Relaxed surfaces of In3N (Imm2)

Miller indices refer to the conventional cell with roughly a = 10.0 Å, b = 3.5 Å, c = 4.7 Å. A slab's termination, or an adsorbate's site, needn't be the most stable one. Unless it was free, the lattice is the bulk crystal's, which may come from another functional.

A (100) slab (6 In and 2 N atoms), relaxed in RPBE:
8
Lattice="3.4754 0 0 0 4.6368 0 0 0 22.8902" pbc="T T F"
In 1.738 2.105 6.832
In 0 0.068 8.658
N 1.738 3.399 8.74
In 1.738 2.146 10.532
In 0 4.464 12.358
N 0 1.08 14.15
In 1.738 2.387 14.233
In 0 4.423 16.058

A (100) slab with O added as an adsorbate (12 In, 4 N and 1 O atoms), relaxed in RPBE with the first 10 atoms held:
17
Lattice="3.4754 4.6368 0 -3.4754 4.6368 0 0 0 22.8902" pbc="T T F"
In -1.738 6.742 5.582
In 1.738 6.742 5.582
In 0 0.068 7.408
In 0 4.705 7.408
N -1.738 3.399 7.49
N 1.738 3.399 7.49
In -1.738 6.782 9.282
In 1.738 6.782 9.282
In 0 4.464 11.108
In 0 9.101 11.108
In -1.754 2.396 12.901
In 1.701 2.361 12.861
N -0.004 5.734 12.917
N -0.035 1.113 12.958
O -1.821 3.607 14.689
In 3.083 4.311 14.673
In -0.088 4.915 15.168

A (100) slab with O added as an adsorbate (12 In, 4 N and 1 O atoms), relaxed in RPBE with the first 10 atoms held:
17
Lattice="3.4754 4.6368 0 -3.4754 4.6368 0 0 0 22.8902" pbc="T T F"
In -1.738 6.742 5.582
In 1.738 6.742 5.582
In 0 0.068 7.408
In 0 4.705 7.408
N -1.738 3.399 7.49
N 1.738 3.399 7.49
In -1.738 6.782 9.282
In 1.738 6.782 9.282
In 0 4.464 11.108
In 0 9.101 11.108
In -1.602 7.067 12.827
In 1.602 7.067 12.827
N 0 5.559 12.935
N 0 1.345 13.018
O 0 7.735 14.498
In 0 0.518 15.201
In 0 5.609 15.353

A (100) slab (12 In and 4 N atoms), relaxed in RPBE with the first 10 atoms held:
16
Lattice="3.4754 4.6368 0 -3.4754 4.6368 0 0 0 22.8902" pbc="T T F"
In -1.738 6.742 5.582
In 1.738 6.742 5.582
In 0 0.068 7.408
In 0 4.705 7.408
N -1.738 3.399 7.49
N 1.738 3.399 7.49
In -1.738 6.782 9.282
In 1.738 6.782 9.282
In 0 4.464 11.108
In 0 9.101 11.108
N -0.001 1.062 12.916
N 0 5.704 12.91
In -1.735 2.371 12.991
In 1.735 2.371 12.987
In 0.004 4.406 14.814
In -0.002 9.014 14.798

A (100) slab with CO added as an adsorbate (1 C, 12 In, 4 N and 1 O atoms), relaxed in RPBE with the first 10 atoms held:
18
Lattice="3.4754 4.6368 0 -3.4754 4.6368 0 0 0 22.8902" pbc="T T F"
In -1.738 6.742 5.582
In 1.738 6.742 5.582
In 0 0.068 7.408
In 0 4.705 7.408
N -1.738 3.399 7.49
N 1.738 3.399 7.49
In -1.738 6.782 9.282
In 1.738 6.782 9.282
In 0 4.464 11.108
In 0 9.101 11.108
N 0 1.066 12.912
N -0.001 5.702 12.913
In -1.738 2.372 12.994
In 1.737 2.372 12.993
In -0.002 4.396 14.809
In 0 9.032 14.808
C -1.95 4.66 19.461
O -1.992 5.777 19.682
